Relaxed structures from a DFT study of an O vacancy near the interface of SiO2 on the polar faces of 4H-SiC

They can include metastable forms and reference structures, such as a clean host or a free molecule. Learned potentials proposed many of the starting structures, and made any amorphous part.

A reaction's end (C91H9O62Si120, charge +1), relaxed in HSE06:
282
Lattice="11.0972 0 0 -0.4268 11.089 0 -0.8096 0.6209 25.9901" pbc="T T T"
C 4.063 4.641 0.53
C 4.935 1.634 0.655
C 1.892 2.389 0.746
C 10.002 3.076 0.74
C 1.029 5.348 0.746
C 6.15 6.868 0.716
C 3.165 7.629 0.657
C 8.268 9.041 0.711
C 10.845 0.129 0.764
C 7.949 1.04 0.765
C 7.027 3.892 0.791
C 9.178 6.066 0.834
C 0.18 8.304 0.807
C 5.3 9.82 0.791
C 2.314 10.565 0.759
Si 3.632 2.9 1.249
Si 2.776 5.866 1.238
Si 0.618 3.612 1.331
Si 5.735 5.134 1.32
Si 7.023 10.327 1.302
Si 1.46 0.672 1.385
Si 6.586 2.177 1.379
Si 8.726 4.314 1.409
Si -0.199 6.592 1.429
Si 7.842 7.339 1.364
Si 4.873 8.096 1.356
Si 1.892 8.831 1.364
Si 9.979 9.513 1.388
Si 4.03 11.047 1.374
Si 9.63 1.374 1.504
C 3.623 2.905 3.166
C 0.621 3.629 3.22
C 5.733 5.119 3.209
C 2.773 5.857 3.158
C 7.88 7.326 3.235
C 4.882 8.081 3.23
C 1.906 8.816 3.241
C 7.035 10.32 3.204
C 4.035 11.042 3.246
C 1.47 0.68 3.257
C 9.606 1.406 3.328
C 6.593 2.159 3.251
C 8.739 4.362 3.264
C -0.218 6.583 3.278
C 10.001 9.534 3.26
Si 2.344 4.135 3.824
Si 6.169 0.435 3.876
Si 3.187 1.186 3.864
Si 0.217 1.915 3.911
Si 8.298 2.64 3.901
Si 5.309 3.395 3.858
Si 10.452 4.854 3.887
Si 7.441 5.602 3.865
Si 4.46 6.352 3.851
Si 1.502 7.082 3.863
Si 9.587 7.814 3.891
Si 6.595 8.58 3.85
Si 3.609 9.316 3.879
Si 0.62 10.039 3.887
Si 8.729 10.762 3.905
C 5.314 3.388 5.749
C 2.345 4.131 5.729
C 7.447 5.602 5.747
C 4.461 6.352 5.74
C 1.496 7.081 5.748
C 6.595 8.572 5.74
C 6.172 0.423 5.758
C 3.187 1.179 5.759
C 0.206 1.91 5.783
C 8.299 2.639 5.771
C 10.448 4.856 5.761
C 9.589 7.815 5.767
C 3.611 9.311 5.764
C 0.624 10.039 5.774
C 8.728 10.765 5.777
Si 1.484 0.678 6.404
Si 9.585 1.405 6.387
Si 6.588 2.144 6.384
Si 3.614 2.899 6.392
Si 0.644 3.637 6.382
Si 8.734 4.368 6.375
Si 5.735 5.118 6.37
Si 2.766 5.85 6.387
Si -0.212 6.585 6.373
Si 7.87 7.334 6.367
Si 4.89 8.075 6.382
Si 1.91 8.806 6.395
Si 10.014 9.54 6.402
Si 7.019 10.286 6.402
Si 4.039 11.033 6.398
C 8.737 4.364 8.247
C 5.732 5.118 8.246
C -0.208 6.588 8.243
C 7.867 7.339 8.237
C 1.482 0.678 8.289
C 9.582 1.398 8.254
C 6.585 2.132 8.26
C 3.617 2.892 8.284
C 0.649 3.635 8.255
C 2.763 5.848 8.278
C 4.891 8.072 8.268
C 1.911 8.804 8.279
C 10.015 9.542 8.28
C 7.019 10.287 8.287
C 4.038 11.028 8.288
Si 10.046 3.112 8.85
Si 6.997 3.864 8.838
Si 9.167 6.121 8.826
Si 7.88 0.925 8.918
Si 4.886 1.659 8.943
Si 1.914 2.408 8.927
Si 4.038 4.614 8.921
Si 1.057 5.352 8.912
Si 6.169 6.838 8.892
Si 3.193 7.572 8.919
Si 0.202 8.307 8.902
Si 8.301 9.052 8.905
Si 5.313 9.791 8.926
Si 2.335 10.53 8.917
Si -0.66 11.273 8.909
C 10.057 3.097 10.707
C 6.988 3.852 10.684
C 9.167 6.125 10.67
C 7.883 0.927 10.823
C 1.912 2.414 10.828
C 4.042 4.613 10.823
C 1.056 5.346 10.817
C 6.17 6.835 10.784
C 3.197 7.571 10.82
C 0.198 8.299 10.788
C 8.299 9.049 10.795
C 5.313 9.789 10.826
C 2.331 10.529 10.802
C -0.664 11.279 10.796
C 4.884 1.655 10.867
Si 8.737 4.358 11.092
Si 1.475 0.68 11.408
Si 5.776 5.096 11.389
Si -0.253 6.564 11.396
Si 7.887 7.303 11.387
Si 1.901 8.803 11.417
Si 10.017 9.546 11.394
Si 7.025 10.284 11.44
Si 9.591 1.43 11.454
Si 6.61 2.168 11.451
Si 3.605 2.905 11.502
Si 0.608 3.625 11.458
Si 2.769 5.847 11.455
Si 4.905 8.064 11.465
Si 4.025 11.002 11.481
C 8.744 4.339 12.813
C 1.479 0.679 13.264
C 5.822 5.082 13.267
C -0.281 6.532 13.293
C 7.905 7.27 13.28
C 1.882 8.797 13.29
C 10.02 9.559 13.261
C 7.024 10.281 13.327
C 9.586 1.454 13.428
C 6.625 2.179 13.38
C 0.568 3.627 13.409
C 2.788 5.86 13.358
C 4.924 8.056 13.405
C 4.022 10.981 13.402
C 3.586 2.922 13.462
Si 10.197 4.794 13.842
Si 7.643 5.437 13.789
Si 9.601 7.814 13.841
Si 8.36 2.883 13.871
Si 4.56 6.298 13.92
Si 1.425 7.073 13.892
Si 0.621 10.045 13.879
Si 8.733 10.776 13.928
Si 6.173 0.43 13.961
Si 3.164 1.148 13.963
Si 0.227 1.874 13.992
Si 5.353 3.415 13.957
Si 2.25 4.196 14.04
Si 6.669 8.527 13.958
Si 3.559 9.216 14.03
C 8.723 4.408 15.129
H 1.263 7.144 15.339
O 9.547 7.942 15.471
O 0.672 10.208 15.524
O 6.064 0.439 15.578
O 2.951 1.024 15.594
O 5.517 3.626 15.589
O 4.798 6.16 15.55
O 6.999 8.56 15.589
O 3.329 8.938 15.648
O 8.741 10.511 15.559
O 0.425 1.652 15.653
O 1.999 4.478 15.66
Si 8.495 9 16.119
Si 1.526 0.537 16.213
H 8.705 4.449 16.214
Si 5.19 4.911 16.514
Si 6.218 0.742 17.138
H 10.399 1.741 17.08
Si 2.408 5.133 17.089
O 2.444 6.745 17.085
Si 3.076 8.24 17.102
O 7.447 1.769 17.323
O 3.886 4.569 17.407
O 4.887 1.456 17.743
O 6.273 5.268 17.656
O 8.76 8.934 17.69
O 4.528 8.184 17.796
O 1.206 11.478 17.819
O 10.02 1.535 17.945
O 6.065 10.402 17.863
O 2.075 9.083 18.059
O 1.521 4.596 18.337
Si 8.607 2.136 18.378
O 8.716 3.756 18.532
Si 5.575 9.064 18.633
O 8.945 6.46 18.712
Si 8.386 7.97 18.921
Si 1.477 10.305 18.927
O 6.779 8.064 19.039
Si 4.554 2.209 19.138
Si 5.866 5.032 19.243
O 2.991 2.592 19.277
O 5.475 3.48 19.424
Si 8.681 5.058 19.486
Si 1.893 3.701 19.642
H 4.821 5.933 19.72
O 0.084 9.986 19.685
O 8.176 1.425 19.771
O 4.871 9.549 19.992
O 7.208 5.224 20.139
O 2.511 10.651 20.148
O 0.528 3.01 20.177
O 4.962 1.156 20.285
O 9.048 8.558 20.265
O 9.755 4.84 20.678
Si 4.056 10.758 20.655
Si 10.083 9.661 20.812
O 2.439 4.622 20.898
Si 8.671 1.133 21.268
Si -0.522 3.573 21.275
O 9.243 10.943 21.321
O 9.545 2.429 21.723
O 1.056 6.656 21.781
O -0.283 8.962 22.102
O 7.351 0.916 22.206
Si 1.655 5.194 22.19
O 4.499 10.674 22.216
O 0.39 4.19 22.498
Si 0.225 7.61 22.764
Si 5.611 11.518 23.046
O 9.986 6.688 23.217
O 2.488 5.454 23.559
O 5.235 1.573 23.828
O 8.607 4.385 24.012
O 1.104 7.831 24.104
Si 9.082 5.879 24.185
O 9.706 2.039 24.314
O 4.13 3.7 24.253
O 5.064 6.002 24.321
O 3.906 8.181 24.292
O 6.688 8.222 24.319
O 2.295 10.068 24.322
O 6.138 10.624 24.279
O -0.014 11.294 24.334
O 2.652 1.556 24.369
O 8.697 10.382 24.355
Si 3.675 5.167 24.639
Si 4.093 2.196 24.76
Si 5.293 7.523 24.848
Si 2.41 8.539 24.804
Si 7.297 9.687 24.853
Si 1.487 11.319 24.909
Si 9.618 11.639 24.897
Si 8.714 3.066 25.065
O 7.391 2.109 25.363
O 8.57 6.724 25.38
H 1.035 2.989 25.64
H 0.237 6.006 25.636
H 6.225 4.489 25.688
H -0.638 8.893 25.703
H 4.467 10.449 25.689

A reaction's end (C91H9O62Si120, charge +1), relaxed in HSE06:
282
Lattice="11.0972 0 0 -0.4268 11.089 0 -0.8096 0.6209 25.9901" pbc="T T T"
C 4.036 4.635 0.499
C 0.845 5.332 0.469
C 4.926 1.638 0.648
C 3.171 7.636 0.638
C 7.956 1.05 0.737
C 1.875 2.395 0.743
C 6.15 6.862 0.718
C 8.267 9.033 0.72
C 10.842 0.111 0.781
C 9.987 3.034 0.845
C 7.014 3.892 0.787
C 0.175 8.294 0.815
C 5.298 9.817 0.786
C 2.316 10.569 0.75
C 9.153 6.066 0.865
Si 2.692 5.838 1.111
Si 3.617 2.895 1.24
Si 0.585 3.617 1.313
Si 5.72 5.13 1.311
Si 7.03 10.33 1.288
Si 1.449 0.673 1.385
Si 6.588 2.176 1.361
Si 8.708 4.314 1.435
Si -0.246 6.584 1.434
Si 7.842 7.329 1.379
Si 4.888 8.088 1.366
Si 1.882 8.839 1.358
Si 9.971 9.504 1.403
Si 4.031 11.051 1.37
Si 9.615 1.352 1.533
C 2.721 5.847 3.075
C 6.585 2.152 3.241
C 3.611 2.903 3.156
C 0.613 3.639 3.209
C 5.713 5.113 3.198
C 7.864 7.323 3.249
C 4.87 8.077 3.227
C 1.898 8.814 3.231
C 7.026 10.316 3.199
C 4.027 11.041 3.241
C 1.463 0.677 3.255
C 8.717 4.354 3.289
C -0.226 6.575 3.281
C 9.991 9.524 3.271
C 9.591 1.385 3.353
Si 5.299 3.388 3.848
Si 2.327 4.133 3.805
Si 4.429 6.341 3.812
Si 1.485 7.077 3.846
Si 6.163 0.432 3.871
Si 3.178 1.185 3.86
Si 0.205 1.914 3.904
Si 8.286 2.631 3.909
Si 10.436 4.85 3.89
Si 7.423 5.598 3.87
Si 9.575 7.806 3.895
Si 6.586 8.577 3.853
Si 3.598 9.315 3.873
Si 0.609 10.036 3.887
Si 8.717 10.75 3.918
C 5.305 3.383 5.74
C 2.336 4.132 5.715
C 4.439 6.345 5.713
C 1.489 7.077 5.736
C 6.583 8.569 5.74
C 6.163 0.419 5.755
C 3.179 1.177 5.754
C 0.198 1.909 5.778
C 8.288 2.632 5.778
C 10.438 4.852 5.762
C 7.432 5.599 5.75
C 9.58 7.808 5.77
C 3.6 9.309 5.757
C 0.616 10.035 5.772
C 8.717 10.755 5.787
Si 1.476 0.676 6.401
Si 9.576 1.399 6.386
Si 6.577 2.14 6.384
Si 3.605 2.898 6.383
Si 0.636 3.635 6.378
Si 8.721 4.364 6.375
Si 5.718 5.114 6.36
Si 2.754 5.847 6.379
Si -0.22 6.58 6.37
Si 7.858 7.331 6.368
Si 4.876 8.069 6.371
Si 1.901 8.802 6.39
Si 10.006 9.533 6.404
Si 7.008 10.281 6.405
Si 4.03 11.031 6.394
C 8.729 4.362 8.246
C 5.72 5.117 8.238
C -0.214 6.585 8.241
C 7.858 7.337 8.236
C 1.475 0.676 8.286
C 9.576 1.395 8.253
C 6.576 2.13 8.259
C 3.608 2.89 8.278
C 0.643 3.633 8.251
C 2.755 5.845 8.272
C 4.881 8.067 8.26
C 1.903 8.8 8.275
C 10.009 9.538 8.282
C 7.01 10.284 8.288
C 4.03 11.025 8.284
Si 10.039 3.11 8.848
Si 6.988 3.863 8.833
Si 9.16 6.12 8.824
Si 7.872 0.923 8.917
Si 4.878 1.657 8.94
Si 1.906 2.406 8.923
Si 4.029 4.612 8.916
Si 1.05 5.35 8.91
Si 6.16 6.835 8.888
Si 3.185 7.569 8.915
Si 0.195 8.304 8.902
Si 8.293 9.05 8.905
Si 5.304 9.788 8.923
Si 2.328 10.527 8.915
Si -0.666 11.27 8.909
C 10.053 3.096 10.705
C 6.982 3.852 10.68
C 9.162 6.125 10.668
C 7.878 0.926 10.822
C 1.906 2.413 10.826
C 4.036 4.612 10.818
C 1.051 5.345 10.815
C 6.164 6.834 10.781
C 3.192 7.57 10.817
C 0.194 8.297 10.788
C 8.294 9.049 10.795
C 5.307 9.787 10.823
C 2.326 10.527 10.8
C -0.669 11.277 10.796
C 4.878 1.654 10.864
Si 8.732 4.357 11.089
Si 1.471 0.678 11.408
Si 6.605 2.168 11.447
Si 5.77 5.096 11.385
Si -0.258 6.563 11.395
Si 7.881 7.302 11.386
Si 1.896 8.801 11.418
Si 10.013 9.545 11.394
Si 7.019 10.283 11.439
Si 9.587 1.429 11.453
Si 3.599 2.904 11.499
Si 0.603 3.624 11.456
Si 2.764 5.846 11.451
Si 4.9 8.063 11.463
Si 4.021 11.002 11.48
C 8.74 4.339 12.811
C 1.477 0.679 13.264
C 5.819 5.082 13.263
C -0.283 6.532 13.293
C 7.902 7.27 13.28
C 1.88 8.797 13.291
C 10.017 9.559 13.261
C 7.021 10.281 13.326
C 9.583 1.454 13.427
C 6.622 2.18 13.375
C 0.565 3.627 13.408
C 2.786 5.86 13.354
C 4.921 8.057 13.403
C 4.021 10.982 13.403
C 3.583 2.923 13.459
Si 10.194 4.793 13.841
Si 7.639 5.437 13.786
Si 9.598 7.814 13.841
Si 8.357 2.883 13.868
Si 4.557 6.299 13.917
Si 1.422 7.071 13.891
Si 0.619 10.045 13.881
Si 8.731 10.776 13.926
Si 6.173 0.433 13.962
Si 3.161 1.148 13.963
Si 0.225 1.873 13.992
Si 5.35 3.416 13.954
Si 2.248 4.197 14.037
Si 6.667 8.527 13.959
Si 3.558 9.216 14.031
C 8.72 4.407 15.127
H 1.264 7.139 15.339
O 4.798 6.162 15.546
O 9.545 7.942 15.472
O 0.672 10.209 15.526
O 6.079 0.453 15.58
O 2.951 1.026 15.594
O 5.518 3.628 15.585
O 7 8.563 15.591
O 8.741 10.513 15.558
O 0.425 1.652 15.654
O 2.001 4.485 15.656
O 3.334 8.943 15.652
Si 8.497 9.003 16.121
Si 1.527 0.538 16.215
H 8.703 4.448 16.212
Si 5.195 4.914 16.51
Si 6.231 0.753 17.142
H 10.401 1.748 17.078
Si 2.414 5.139 17.085
O 2.454 6.753 17.088
Si 3.089 8.247 17.108
O 7.458 1.78 17.343
O 3.891 4.573 17.403
O 6.282 5.275 17.646
O 4.897 1.463 17.742
O 8.771 8.944 17.692
O 4.544 8.193 17.8
O 1.213 11.479 17.821
O 10.032 1.542 17.947
O 6.079 10.411 17.863
O 2.093 9.09 18.072
O 1.524 4.598 18.327
Si 8.625 2.147 18.393
O 8.739 3.767 18.546
Si 5.591 9.075 18.637
O 8.964 6.479 18.723
Si 8.404 7.987 18.931
Si 1.5 10.317 18.937
O 6.797 8.08 19.05
Si 4.566 2.221 19.135
Si 5.882 5.045 19.237
O 2.999 2.594 19.274
O 5.481 3.496 19.417
Si 8.7 5.074 19.497
Si 1.902 3.706 19.633
H 4.839 5.951 19.709
O 0.116 9.999 19.714
O 8.209 1.434 19.79
O 4.889 9.562 19.996
O 7.222 5.233 20.132
O 0.539 3.027 20.184
O 2.537 10.668 20.153
O 4.985 1.175 20.285
O 9.075 8.582 20.272
O 9.787 4.871 20.678
Si 4.084 10.777 20.66
Si -0.995 9.684 20.828
O 2.474 4.647 20.869
Si 8.698 1.158 21.291
Si -0.505 3.603 21.288
O 9.277 10.966 21.351
O 9.563 2.46 21.743
O 1.118 6.7 21.765
O -0.259 8.964 22.128
O 7.376 0.933 22.223
Si 1.695 5.211 22.162
O 4.528 10.694 22.22
O 0.446 4.214 22.479
Si 0.22 7.588 22.732
Si 5.643 11.523 23.065
O 2.503 5.497 23.545
O -0.838 6.708 23.543
O 5.249 1.557 23.866
O 1.241 7.841 24.143
O 4.122 3.696 24.215
O 9.763 2.001 24.337
O 9.189 4.466 24.279
O 5.053 6.011 24.316
O 6.734 8.213 24.323
O 4.024 8.264 24.279
O 2.321 10.112 24.273
O 6.172 10.618 24.286
O -0.007 11.237 24.344
O 2.64 1.579 24.361
O 8.725 10.346 24.363
Si 3.684 5.16 24.623
Si 4.092 2.202 24.756
H 0.944 7.161 24.791
Si 9.838 5.858 24.86
Si 5.367 7.507 24.851
Si 2.596 8.662 24.853
Si 7.325 9.663 24.858
Si 1.486 11.342 24.906
Si 9.627 11.606 24.914
Si 8.854 3.096 25.115
O 7.472 2.143 25.354
O 8.565 6.696 25.431
H 1.02 2.996 25.636
H 6.256 4.499 25.685
H -0.683 8.898 25.711
H 4.492 10.46 25.683
